Relaxed structures from a DFT study of interstitial H in amorphous In2O3

They can include metastable forms and reference structures, such as a clean host or a free molecule. Learned potentials proposed many of the starting structures, and made any amorphous part.

A periodic cell (HIn72O108, charge -1), relaxed in r2SCAN:
181
Lattice="13.4625 0 0 0 13.4625 0 0 0 13.4625" pbc="T T T"
In 5.367 3.25 0.096
O 7.293 6.966 0.103
O 4.026 8.325 0.067
In 0.649 2.912 0.246
O 11.721 6.847 0.23
O 12.485 9.501 0.296
In 6.888 13.402 0.413
O 3.049 11.201 0.499
O 9.575 4.513 0.675
O 1.083 7.128 0.695
O 12.496 4.208 0.764
In 5.343 6.702 0.799
In 4.898 10.324 0.755
In 8.386 10.646 0.817
In 12.376 0.084 0.872
O 10.811 1.59 0.926
O 5.352 1.3 0.953
O 8.105 1.564 1.156
In 10.806 8.383 1.242
O 0.274 11.915 1.165
O 6.619 4.22 1.432
O 2.408 3.329 1.48
O 2.936 0.33 1.639
In 8.172 5.822 1.605
O 3.437 6.194 1.635
In 12.916 6.069 1.804
O 5.733 12.051 1.764
O 13.438 1.783 1.938
In 2.617 8.171 1.945
O 8.347 12.411 1.862
In 2.133 11.884 2.305
In 9.619 0.439 2.403
In 11.606 2.901 2.421
In 12.921 10.163 2.365
O 9.595 7.185 2.485
O 4.528 9.233 2.58
O 1.541 9.849 2.638
In 7.772 2.934 2.697
O 6.263 6.562 2.701
O 7.737 9.837 2.743
O 10.676 10.042 2.655
In 4.788 0.309 2.828
O 12.629 8.008 2.82
In 1.895 1.759 2.893
O 11.481 13.054 2.898
In 2.7 4.771 2.966
O 0.858 5.661 3.254
O 11.78 4.787 3.394
O 9.715 2.257 3.46
In 6.316 8.448 3.503
O 8.313 4.86 3.583
In 7.096 11.748 3.626
O 1.301 13.354 3.677
O 3.638 11.867 3.808
O 6.493 0.289 3.98
O 6.213 2.995 4.009
In 9.519 8.686 4.041
O 2.547 7.797 4.144
O 3.596 1.355 4.305
O 12.896 11.192 4.334
O 12.409 2.157 4.423
O 1.752 3.319 4.369
In 10.088 5.47 4.395
In 0.451 7.611 4.414
In 10.771 11.514 4.375
In 12.944 0.046 4.535
O 4.062 4.825 4.497
In 6.329 5.021 4.495
In 3.754 9.86 4.568
O 8.89 12.407 4.595
In 13.401 4.279 4.795
O 7.778 8.049 4.943
O 5.941 10.739 5.157
O 10.564 7.212 5.266
O 5.016 8.292 5.269
In 2.785 13.094 5.279
In 6.651 1.719 5.593
In 3.798 6.616 5.588
O 10.214 9.949 5.61
In 10.787 1.957 5.73
H 5.998 6.217 5.731
In 3.266 3.02 5.849
O 0.153 6.138 5.81
O 11.324 13.196 5.869
O 10.367 4.088 6.024
O 13.172 8.777 6.117
O 2.421 10.336 6.119
O 8.768 1.609 6.231
In 0.326 10.767 6.263
O 0.929 12.807 6.3
O 6.992 3.907 6.5
In 6.787 8.961 6.486
In 8.712 12.894 6.619
O 13.056 3.76 6.734
O 4.947 2.23 6.849
In 11.126 8.495 6.796
O 6.704 0.031 6.992
O 3.924 12.824 7.04
O 2.027 1.809 7.091
O 3.867 4.899 7.148
O 2.735 7.443 7.149
In 5.729 11.604 7.18
In 8.778 3.641 7.398
O 7.705 10.732 7.386
In 0.593 7.239 7.537
In 11.656 4.974 7.634
O 11.545 1.703 7.8
O 5.019 9.743 7.824
In 5.538 3.981 8.046
In 2.952 9.462 8.005
O 6.951 7.678 8.113
O 12.708 11.156 8.095
In 11.752 13.066 8.138
In 2.041 13.276 8.108
In 0.296 2.479 8.157
O 12.028 6.973 8.15
O 9.764 12.423 8.288
In 5.16 0.687 8.364
O 9.686 5.308 8.368
O 10.049 8.727 8.582
O 1.166 5.653 8.806
In 3.15 6.08 8.829
O 1.107 8.847 8.762
O 0.228 0.398 8.975
In 9.098 10.526 9.008
O 8.949 2.415 9.053
In 8.224 6.515 9.234
O 2.27 11.34 9.154
O 12.336 3.849 9.368
O 7.04 4.725 9.403
O 5.652 12.281 9.434
O 5.634 2.323 9.546
O 3.396 0.636 9.574
O 3.872 7.881 9.637
In 5.801 8.757 9.555
In 10.864 2.443 9.846
In 0.268 10.359 9.826
O 4.197 4.606 9.926
O 1.385 2.9 9.955
In 11.177 7.526 10.016
In 3.388 2.631 10.383
O 7.536 9.765 10.389
O 11.385 0.522 10.48
In 7.495 2.611 10.454
In 0.443 4.798 10.517
In 3.759 12.109 10.508
O 10.071 11.181 10.755
O 9.366 7.062 10.948
O 6.534 7.202 10.851
In 0.052 0.289 11.01
O 12.292 9.013 10.954
O 4.603 10.149 11.015
In 5.839 5.282 11.132
O 12.415 6.167 11.249
In 6.497 11.308 11.381
O 13.165 11.689 11.387
O 1.919 6.86 11.529
In 3.226 8.549 11.54
In 9.788 13.066 11.607
O 8.535 1.289 11.749
O 10.469 3.472 11.662
O 1.419 9.556 11.766
O 2.229 12.93 11.827
O 6.839 3.668 12.083
In 7.963 8.281 12.077
In 11.384 10.532 12.241
O 5.206 12.729 12.304
O 3.852 2.322 12.355
O 1.303 4.281 12.355
In 0.039 7.862 12.4
O 8.017 12.173 12.585
In 11.139 5.107 12.718
O 0.034 1.14 12.816
In 1.265 11.306 12.842
O 4.597 5.254 12.864
In 3.657 0.399 13.162
In 9.296 2.633 13.205
In 2.498 5.726 13.18
O 9.577 9.309 13.207
O 6.684 9.89 13.182
O 10.954 12.37 13.247

A periodic cell (HIn72O108, charge -1), relaxed in HSE06:
181
Lattice="13.4625 0 0 0 13.4625 0 0 0 13.4625" pbc="T T T"
In 5.383 3.256 0.07
O 7.277 6.995 0.098
O 4.023 8.329 0.077
In 0.623 2.923 0.263
O 11.719 6.849 0.26
O 12.444 9.501 0.298
In 6.876 13.407 0.429
O 3.055 11.195 0.516
O 9.548 4.533 0.616
O 1.071 7.14 0.714
O 12.49 4.217 0.821
In 5.329 6.706 0.778
In 4.893 10.328 0.795
In 8.328 10.655 0.814
In 12.394 0.081 0.867
O 10.841 1.596 0.936
O 5.357 1.319 0.955
O 8.12 1.568 1.117
O 0.276 11.907 1.149
In 10.765 8.406 1.199
O 6.63 4.218 1.408
O 2.368 3.32 1.5
O 2.944 0.325 1.638
In 8.172 5.835 1.575
O 3.423 6.187 1.624
In 12.909 6.095 1.833
O 5.726 12.073 1.764
O 13.435 1.768 1.944
In 2.619 8.171 1.95
O 8.348 12.419 1.868
In 2.124 11.875 2.304
In 9.634 0.444 2.357
O 9.563 7.228 2.434
In 12.913 10.135 2.367
In 11.628 2.877 2.469
O 4.528 9.229 2.596
O 1.524 9.843 2.601
In 7.793 2.946 2.655
O 6.255 6.56 2.671
O 7.656 9.872 2.706
O 10.681 10.013 2.668
In 4.784 0.316 2.823
In 1.889 1.748 2.894
O 12.643 8.002 2.867
O 11.464 13.037 2.892
In 2.68 4.771 2.961
O 0.848 5.65 3.259
O 9.702 2.251 3.417
O 11.782 4.758 3.448
O 8.325 4.874 3.549
In 6.327 8.43 3.488
In 7.089 11.747 3.644
O 1.293 13.347 3.669
O 3.617 11.85 3.807
O 6.46 0.266 4.001
O 6.261 2.982 3.99
In 9.57 8.627 4.044
O 2.558 7.798 4.135
O 3.576 1.343 4.294
O 12.887 11.183 4.333
O 12.393 2.123 4.449
O 1.745 3.313 4.375
In 6.311 5.004 4.432
In 10.079 5.385 4.443
In 0.484 7.616 4.43
In 10.758 11.494 4.374
In 12.933 0.022 4.511
O 4.047 4.84 4.479
In 3.798 9.867 4.589
O 8.872 12.337 4.643
In 13.419 4.299 4.828
O 7.79 8.118 4.925
O 5.917 10.749 5.191
O 10.543 7.142 5.287
O 5.037 8.271 5.263
In 2.788 13.082 5.267
In 6.664 1.713 5.587
In 3.79 6.62 5.577
O 10.263 9.895 5.581
H 6.053 6.189 5.681
In 10.805 1.917 5.782
In 3.248 3.005 5.847
O 0.275 6.143 5.82
O 11.347 13.176 5.868
O 10.357 4.036 6.061
O 13.179 8.767 6.131
O 2.419 10.301 6.107
O 8.782 1.57 6.237
In 0.332 10.76 6.254
O 0.956 12.791 6.291
O 6.996 3.85 6.501
In 6.79 8.981 6.478
In 8.688 12.874 6.639
O 4.932 2.221 6.816
O 13.036 3.788 6.756
In 11.14 8.458 6.785
O 6.693 0.031 6.998
O 3.909 12.825 7.034
O 2.007 1.827 7.101
O 3.884 4.9 7.136
O 2.76 7.439 7.161
In 5.718 11.607 7.212
In 8.765 3.632 7.411
O 7.694 10.738 7.411
In 0.606 7.237 7.558
In 11.623 4.958 7.679
O 11.567 1.682 7.82
O 5.007 9.743 7.835
In 5.537 3.961 8.02
In 2.951 9.465 7.993
O 6.983 7.726 8.116
O 12.761 11.183 8.098
In 11.766 13.052 8.126
In 2.027 13.283 8.103
In 0.294 2.493 8.168
O 12.033 6.951 8.155
In 5.136 0.693 8.341
O 9.652 5.327 8.336
O 9.786 12.397 8.268
O 10.129 8.784 8.575
In 3.17 6.072 8.814
O 1.122 8.859 8.757
O 1.185 5.696 8.855
O 0.237 0.417 8.998
In 9.101 10.522 9.017
O 8.974 2.466 9.082
In 8.198 6.508 9.232
O 2.275 11.354 9.15
O 12.326 3.844 9.381
O 7.01 4.739 9.374
O 5.627 12.298 9.426
O 5.658 2.314 9.503
O 3.387 0.657 9.559
In 5.797 8.756 9.554
O 3.892 7.847 9.672
In 0.293 10.366 9.826
In 10.875 2.429 9.876
O 1.388 2.947 9.946
O 4.184 4.584 9.912
In 11.186 7.553 10.015
In 3.369 2.631 10.384
In 7.484 2.599 10.444
O 7.514 9.782 10.398
O 11.377 0.513 10.489
In 0.43 4.811 10.526
In 3.754 12.125 10.497
O 6.539 7.19 10.837
O 10.056 11.185 10.769
O 9.354 7.118 10.897
In 0.015 0.278 11.021
O 12.307 9.022 10.964
O 4.587 10.158 10.996
In 5.807 5.284 11.102
O 12.404 6.181 11.262
In 6.467 11.309 11.397
O 13.186 11.685 11.386
In 3.228 8.561 11.547
O 1.909 6.895 11.572
In 9.775 13.062 11.612
O 8.589 1.323 11.718
O 10.57 3.452 11.7
O 1.428 9.572 11.779
O 2.254 12.93 11.836
O 6.799 3.674 12.032
In 7.95 8.286 12.061
In 11.397 10.554 12.23
O 3.861 2.323 12.345
O 5.202 12.754 12.292
O 1.257 4.311 12.383
In 0.046 7.876 12.414
O 7.989 12.202 12.585
O 0.047 1.147 12.815
In 11.175 5.104 12.752
In 1.295 11.32 12.842
O 4.587 5.262 12.853
In 3.665 0.41 13.164
In 9.356 2.626 13.198
In 2.482 5.739 13.185
O 9.531 9.339 13.203
O 6.644 9.917 13.176
O 10.977 12.393 13.221

A periodic cell (HIn72O108, charge -1), relaxed in r2SCAN:
181
Lattice="13.4625 0 0 0 13.4625 0 0 0 13.4625" pbc="T T T"
In 5.402 3.201 0.13
O 11.722 6.814 0.14
O 7.215 6.955 0.098
O 3.976 8.414 0.194
In 0.671 2.901 0.311
O 12.487 9.501 0.264
In 6.911 13.398 0.45
O 9.537 4.633 0.501
O 3.067 11.21 0.524
O 1.076 7.133 0.651
In 5.278 6.72 0.811
In 4.922 10.328 0.787
In 8.433 10.636 0.848
In 12.427 0.081 0.872
O 10.881 1.615 0.947
O 12.527 4.107 0.91
O 5.372 1.265 1.008
O 8.184 1.556 1.147
O 0.278 11.897 1.139
In 10.852 8.334 1.226
O 2.452 3.253 1.545
O 6.683 4.132 1.495
In 8.142 5.784 1.577
O 2.933 0.301 1.668
In 12.918 5.995 1.704
O 3.401 6.247 1.666
O 5.787 12.008 1.779
In 2.588 8.222 1.906
O 8.381 12.387 1.9
O 0.044 1.683 1.99
In 9.691 0.422 2.342
In 2.11 11.855 2.318
O 9.571 7.168 2.433
In 12.868 10.196 2.353
In 11.736 2.863 2.508
O 4.598 9.231 2.626
O 1.456 9.847 2.593
O 10.675 10.035 2.631
In 7.824 2.873 2.743
O 6.269 6.493 2.726
O 12.598 7.955 2.734
In 4.749 0.203 2.84
O 7.783 9.773 2.785
In 2.775 4.752 2.947
O 11.511 13.017 2.917
In 1.934 1.711 2.98
O 0.896 5.648 3.161
O 9.789 2.211 3.491
O 11.848 4.772 3.508
In 6.317 8.386 3.533
O 8.343 4.833 3.577
In 7.113 11.669 3.64
O 1.317 13.289 3.738
O 3.671 11.794 3.775
O 6.465 0.183 3.959
In 9.484 8.638 4
O 6.293 2.958 4.091
O 2.543 7.939 4.092
In 0.461 7.622 4.292
O 3.618 1.254 4.405
O 1.878 3.354 4.4
In 6.337 5.034 4.423
In 10.105 5.438 4.392
O 12.87 11.167 4.418
In 10.752 11.497 4.388
O 12.481 2.131 4.518
O 4.199 4.956 4.473
In 12.956 -0.001 4.619
In 3.832 9.77 4.607
O 8.864 12.382 4.631
In 0.076 4.36 4.816
O 7.776 7.905 4.961
O 10.632 7.191 5.199
O 5.935 10.618 5.169
O 5.033 8.031 5.294
In 2.789 12.894 5.317
In 6.575 1.537 5.534
In 3.428 6.583 5.571
O 10.14 9.909 5.575
In 10.723 1.972 5.688
O 0.977 6.154 5.695
In 3.306 2.961 5.922
O 11.239 13.222 5.886
O 13.125 8.69 5.988
O 10.312 4.083 6.052
O 2.493 10.43 6.095
O 8.647 1.709 6.2
In 0.337 10.671 6.376
O 0.919 12.758 6.366
O 6.895 4.612 6.474
In 6.77 8.901 6.485
In 8.735 12.9 6.635
In 11.085 8.484 6.746
O 13.11 3.997 6.764
O 5.095 2.321 6.872
O 6.717 13.46 7.014
O 2 1.842 7.123
O 3.753 4.884 7.139
O 3.969 12.87 7.072
O 2.771 7.545 7.234
In 5.76 11.595 7.228
In 8.602 3.746 7.288
O 7.739 10.725 7.37
In 0.612 7.255 7.462
In 11.554 4.937 7.706
O 11.551 1.771 7.753
O 5.062 9.75 7.813
O 12.029 6.968 8.023
In 2.985 9.533 8.032
In 0.281 2.567 8.15
In 5.499 4.122 8.067
O 6.965 7.695 8.133
O 12.629 11.21 8.116
In 11.744 13.127 8.147
In 2.053 13.339 8.133
O 9.739 12.498 8.342
In 5.212 0.722 8.418
O 9.62 5.333 8.36
O 0.95 9.111 8.4
O 10.043 8.732 8.578
O 1.129 5.793 8.859
In 3.124 6.154 8.871
O 0.227 0.468 8.989
O 8.863 2.516 8.956
In 9.104 10.56 9.015
O 2.292 11.38 9.17
In 8.222 6.519 9.281
O 12.329 3.839 9.385
O 6.991 4.767 9.442
O 5.684 12.305 9.456
O 3.42 0.66 9.59
O 5.615 2.391 9.562
O 3.81 8.046 9.559
In 5.824 8.773 9.578
In 10.777 2.466 9.789
In 0.282 10.413 9.817
O 1.441 3.008 9.906
O 4.186 4.685 9.929
In 11.245 7.599 9.925
In 3.421 2.667 10.401
O 7.577 9.796 10.406
O 11.367 0.569 10.456
In 7.496 2.766 10.465
In 0.45 4.833 10.545
In 3.791 12.118 10.528
O 6.8 7.216 10.767
O 10.091 11.207 10.76
O 12.334 9.066 10.913
In 0.03 0.317 11.017
O 4.665 10.159 11.045
O 12.402 6.23 11.132
O 9.557 6.948 11.085
In 5.732 5.442 11.24
In 6.525 11.317 11.416
O 13.187 11.714 11.401
O 10.375 3.578 11.547
O 1.865 6.832 11.503
In 3.311 8.472 11.583
In 9.781 13.101 11.6
O 8.589 1.38 11.713
H 4.611 7.004 11.684
O 1.49 9.547 11.7
O 2.256 12.917 11.835
O 6.773 3.781 12.082
In 8.002 8.299 12.123
In 11.407 10.566 12.239
O 5.233 12.727 12.345
O 3.877 2.281 12.361
O 1.282 4.266 12.39
In 10.733 5.454 12.351
In 0.05 7.865 12.358
O 8.047 12.203 12.606
O 0.062 1.151 12.824
In 1.31 11.276 12.826
O 4.546 5.091 13.064
In 3.659 0.384 13.184
In 9.421 2.67 13.203
In 2.494 5.72 13.165
O 9.599 9.298 13.214
O 6.731 9.889 13.217
O 10.962 12.408 13.246

A periodic cell (HIn72O108, charge -1), relaxed in HSE06:
181
Lattice="13.4625 0 0 0 13.4625 0 0 0 13.4625" pbc="T T T"
In 5.423 3.208 0.111
O 7.203 6.985 0.119
O 11.713 6.81 0.154
O 3.981 8.413 0.217
In 0.645 2.912 0.31
O 12.452 9.502 0.268
O 9.506 4.657 0.446
In 6.903 13.393 0.463
O 3.073 11.189 0.562
O 1.067 7.137 0.658
In 5.266 6.712 0.806
In 4.919 10.325 0.832
In 12.456 0.084 0.86
O 10.909 1.63 0.928
In 8.396 10.632 0.866
O 5.388 1.286 1.016
O 12.542 4.114 0.972
O 8.202 1.56 1.102
O 0.291 11.891 1.124
In 10.833 8.344 1.207
O 6.701 4.136 1.478
O 2.411 3.273 1.554
In 8.145 5.801 1.567
O 2.954 0.299 1.662
In 12.923 6.016 1.714
O 3.386 6.244 1.66
O 5.786 12.017 1.8
In 2.586 8.22 1.914
O 8.386 12.392 1.908
O 0.044 1.674 1.98
In 9.709 0.43 2.273
In 12.869 10.175 2.339
In 2.107 11.854 2.324
O 9.546 7.206 2.407
In 11.745 2.855 2.529
O 1.451 9.842 2.587
O 10.683 10.022 2.636
In 7.858 2.883 2.699
O 6.261 6.49 2.728
O 4.598 9.237 2.659
In 4.752 0.211 2.835
O 12.607 7.953 2.758
O 7.749 9.79 2.786
O 11.496 13.009 2.89
In 1.937 1.721 2.957
In 2.749 4.766 2.952
O 0.885 5.656 3.18
O 9.78 2.195 3.45
O 11.842 4.752 3.547
In 6.312 8.375 3.539
O 8.357 4.845 3.56
In 7.109 11.668 3.662
O 1.315 13.309 3.717
O 3.635 11.794 3.804
O 6.418 0.147 4.004
In 9.489 8.627 3.999
O 6.346 2.926 4.062
O 2.539 7.928 4.098
In 0.464 7.632 4.314
O 3.604 1.28 4.375
O 1.868 3.362 4.407
O 4.2 4.985 4.448
In 6.331 4.986 4.38
In 10.106 5.403 4.425
O 12.868 11.174 4.386
In 10.744 11.493 4.372
O 12.448 2.103 4.508
In 12.944 -0.001 4.556
In 3.834 9.784 4.629
O 8.851 12.331 4.675
In 0.075 4.379 4.834
O 7.769 7.97 4.966
O 10.591 7.17 5.212
O 5.922 10.635 5.206
O 5.034 8.054 5.305
In 2.794 12.962 5.301
In 6.597 1.53 5.532
O 10.182 9.889 5.548
In 3.462 6.602 5.564
In 10.723 1.94 5.708
O 0.912 6.168 5.716
In 3.278 2.957 5.935
O 11.279 13.205 5.857
O 13.142 8.707 6.023
O 10.303 4.048 6.064
O 2.473 10.348 6.124
O 8.655 1.678 6.211
In 0.352 10.697 6.312
O 0.953 12.761 6.337
O 6.888 4.57 6.443
In 6.766 8.93 6.494
In 11.098 8.473 6.733
In 8.693 12.85 6.661
O 5.083 2.307 6.835
O 13.082 3.971 6.763
O 6.701 13.457 7.026
O 1.986 1.837 7.128
O 3.758 4.86 7.127
O 3.949 12.87 7.061
O 2.776 7.501 7.238
In 5.732 11.597 7.247
In 8.596 3.748 7.279
O 7.727 10.751 7.408
In 0.61 7.245 7.491
In 11.542 4.931 7.711
O 11.55 1.737 7.758
O 5.052 9.752 7.836
In 5.493 4.097 8.041
O 12.022 6.952 8.025
In 2.981 9.488 8.046
O 7.021 7.753 8.149
O 12.718 11.216 8.089
In 11.773 13.1 8.076
In 2.033 13.321 8.132
In 0.274 2.56 8.154
O 9.599 5.354 8.318
O 9.789 12.455 8.302
In 5.18 0.723 8.396
O 1.002 9.007 8.539
O 10.121 8.793 8.574
O 1.137 5.781 8.879
In 3.124 6.133 8.867
O 0.217 0.464 8.996
O 8.867 2.568 8.965
In 9.11 10.557 9.035
O 2.295 11.373 9.161
In 8.208 6.501 9.283
O 12.313 3.829 9.373
O 6.959 4.774 9.411
O 5.618 2.383 9.521
O 5.655 12.321 9.456
O 3.403 0.669 9.569
O 3.842 8.006 9.572
In 5.833 8.773 9.585
In 10.766 2.462 9.796
In 0.308 10.411 9.815
O 1.431 3.018 9.902
O 4.171 4.664 9.922
In 11.263 7.626 9.922
In 3.399 2.657 10.4
In 7.471 2.76 10.445
O 7.567 9.807 10.431
O 11.339 0.588 10.485
In 0.426 4.824 10.543
In 3.789 12.111 10.505
O 6.807 7.204 10.769
O 10.086 11.221 10.776
O 12.344 9.079 10.929
In 13.406 0.314 11.012
O 4.662 10.161 11.037
O 12.407 6.25 11.131
O 9.566 6.962 11.057
In 5.701 5.443 11.219
In 6.51 11.312 11.448
O 13.221 11.714 11.393
O 1.881 6.856 11.535
O 10.454 3.591 11.561
In 3.32 8.474 11.589
In 9.767 13.106 11.616
O 8.63 1.419 11.674
H 4.632 7.008 11.72
O 1.506 9.552 11.739
O 2.332 12.89 11.852
O 6.742 3.789 12.037
In 7.986 8.301 12.129
In 11.424 10.587 12.233
O 3.901 2.275 12.345
In 10.725 5.487 12.332
O 1.246 4.289 12.4
In 0.067 7.877 12.36
O 5.277 12.747 12.376
O 8.044 12.219 12.614
O 0.101 1.144 12.811
In 1.352 11.293 12.826
O 4.537 5.085 13.071
In 3.69 0.391 13.182
In 9.464 2.683 13.178
In 2.484 5.721 13.169
O 9.56 9.309 13.225
O 6.706 9.911 13.231
O 10.998 12.435 13.22

A periodic cell (HIn72O108, charge -1), relaxed in r2SCAN:
181
Lattice="13.4625 0 0 0 13.4625 0 0 0 13.4625" pbc="T T T"
O 3.921 8.41 0.107
In 0.652 2.922 0.268
O 11.773 6.868 0.272
O 12.481 9.528 0.262
O 3.11 11.379 0.4
In 6.9 13.39 0.448
O 12.47 4.234 0.728
O 1.089 7.121 0.666
O 7.088 7.318 0.806
In 4.874 10.285 0.756
In 8.432 10.69 0.837
In 12.384 0.082 0.865
O 5.351 1.272 0.897
O 10.821 1.527 0.948
In 5.385 6.198 1.121
O 0.279 11.932 1.119
O 8.095 1.55 1.184
O 9.544 4.062 1.231
In 10.863 8.419 1.244
O 6.537 4.34 1.352
O 2.381 3.342 1.531
In 8.425 5.846 1.498
O 2.917 0.37 1.629
O 3.369 6.147 1.645
O 5.736 12.017 1.716
In 12.959 6.088 1.81
In 2.665 8.184 1.884
O 8.338 12.406 1.904
O 13.402 1.824 1.969
In 12.954 10.18 2.34
In 2.142 11.893 2.251
In 9.614 0.426 2.44
In 11.55 2.965 2.389
O 9.724 7.178 2.517
O 1.568 9.873 2.485
In 7.954 3.097 2.605
O 4.621 9.224 2.599
O 10.694 10.057 2.64
In 4.747 0.268 2.775
O 12.706 8.033 2.846
O 7.778 9.794 2.771
In 1.882 1.756 2.914
O 11.493 13.057 2.912
In 2.729 4.756 3.037
O 5.87 6.395 3.136
O 0.866 5.662 3.285
O 11.824 4.815 3.429
O 9.777 2.207 3.54
In 6.357 8.33 3.467
O 8.285 5.01 3.573
In 7.064 11.648 3.634
O 1.302 13.329 3.65
O 3.661 11.811 3.737
O 6.403 0.133 3.95
O 6.394 2.934 3.95
O 2.604 7.921 4.085
In 9.543 8.686 4.066
O 3.607 1.317 4.326
O 12.912 11.184 4.316
In 10.78 11.533 4.347
O 1.783 3.306 4.395
In 10.097 5.519 4.382
In 0.546 7.629 4.416
In 12.957 0.095 4.537
O 12.463 2.2 4.511
In 6.279 4.941 4.526
O 4.075 4.807 4.633
In 3.853 9.776 4.559
O 8.862 12.401 4.583
In 13.458 4.294 4.806
O 7.8 7.985 4.955
O 5.88 10.628 5.189
In 2.816 12.985 5.231
O 10.706 7.221 5.272
O 5.02 8.069 5.357
In 6.579 1.542 5.456
In 10.698 1.961 5.647
O 10.254 9.968 5.583
In 3.453 6.604 5.708
O 1.167 6.194 5.824
O 11.293 13.212 5.835
In 3.269 3.04 5.906
O 10.322 4.083 5.963
O 2.442 10.385 6.033
O 13.275 8.712 6.129
O 8.634 1.676 6.203
In 0.328 10.775 6.21
O 0.941 12.836 6.262
O 6.878 4.489 6.483
In 6.722 8.866 6.498
In 8.675 12.838 6.606
O 5.052 2.285 6.777
O 13.102 4.091 6.777
In 11.214 8.561 6.793
O 6.674 13.424 6.93
O 3.92 12.847 7.026
O 1.975 1.948 7.178
In 8.628 3.677 7.224
O 3.804 4.911 7.229
In 5.712 11.551 7.234
O 7.702 10.719 7.335
O 2.955 7.555 7.515
In 0.693 7.208 7.631
O 11.543 1.76 7.718
In 11.502 5.016 7.653
O 4.992 9.697 7.924
In 2.911 9.659 7.957
O 12.674 11.121 8.005
In 0.152 2.536 8.099
In 5.505 4.015 8.074
O 12.083 6.991 8.111
In 11.746 13.079 8.056
In 2.028 13.38 8.063
O 9.549 5.304 8.216
O 6.968 7.686 8.178
In 5.205 0.716 8.339
O 9.751 12.479 8.282
O 10.108 8.842 8.521
O 1.158 8.885 8.815
O 0.16 0.364 8.888
O 1.198 5.594 8.899
O 8.911 2.562 8.969
In 3.176 6.043 9.004
In 9.068 10.559 9
O 2.242 11.426 9.099
In 8.313 6.562 9.274
O 5.787 2.325 9.438
O 12.226 3.89 9.351
O 6.944 4.854 9.419
O 5.638 12.288 9.381
O 3.414 0.694 9.517
In 5.857 8.703 9.642
In 10.771 2.482 9.832
In 0.215 10.396 9.793
O 4.098 4.405 9.968
In 11.049 7.526 9.994
O 1.103 2.682 10.079
O 4.421 7.237 10.252
In 3.161 2.583 10.44
In 7.522 2.78 10.441
O 7.525 9.824 10.363
O 11.376 0.621 10.501
In 0.356 4.737 10.544
In 3.761 12.127 10.456
O 10.068 11.22 10.736
In 0.076 0.428 10.949
O 12.259 9.011 10.912
O 4.544 10.072 10.888
O 7.029 7.125 11.009
In 5.673 5.461 11.058
O 12.423 6.179 11.256
O 13.15 11.763 11.329
In 6.52 11.329 11.357
O 1.891 6.891 11.492
In 3.229 8.535 11.584
In 9.794 13.094 11.59
O 8.566 1.352 11.673
O 10.365 3.569 11.692
O 1.409 9.589 11.743
O 2.208 12.981 11.732
O 6.848 3.847 12.054
In 11.412 10.57 12.19
O 5.175 12.698 12.182
O 3.827 2.239 12.341
O 1.361 4.237 12.324
H 8.562 5.596 12.323
In 0.039 7.889 12.365
In 7.846 8.231 12.507
O 8.025 12.221 12.593
In 11.154 5.19 12.687
O 0.046 1.146 12.83
O 9.158 6.196 12.802
In 1.265 11.361 12.776
O 4.559 5.23 12.861
In 3.647 0.302 13.15
In 2.487 5.75 13.145
In 9.369 2.532 13.22
O 9.549 9.283 13.244
O 6.69 9.957 13.174
O 10.932 12.361 13.247
In 5.39 3.189 13.427
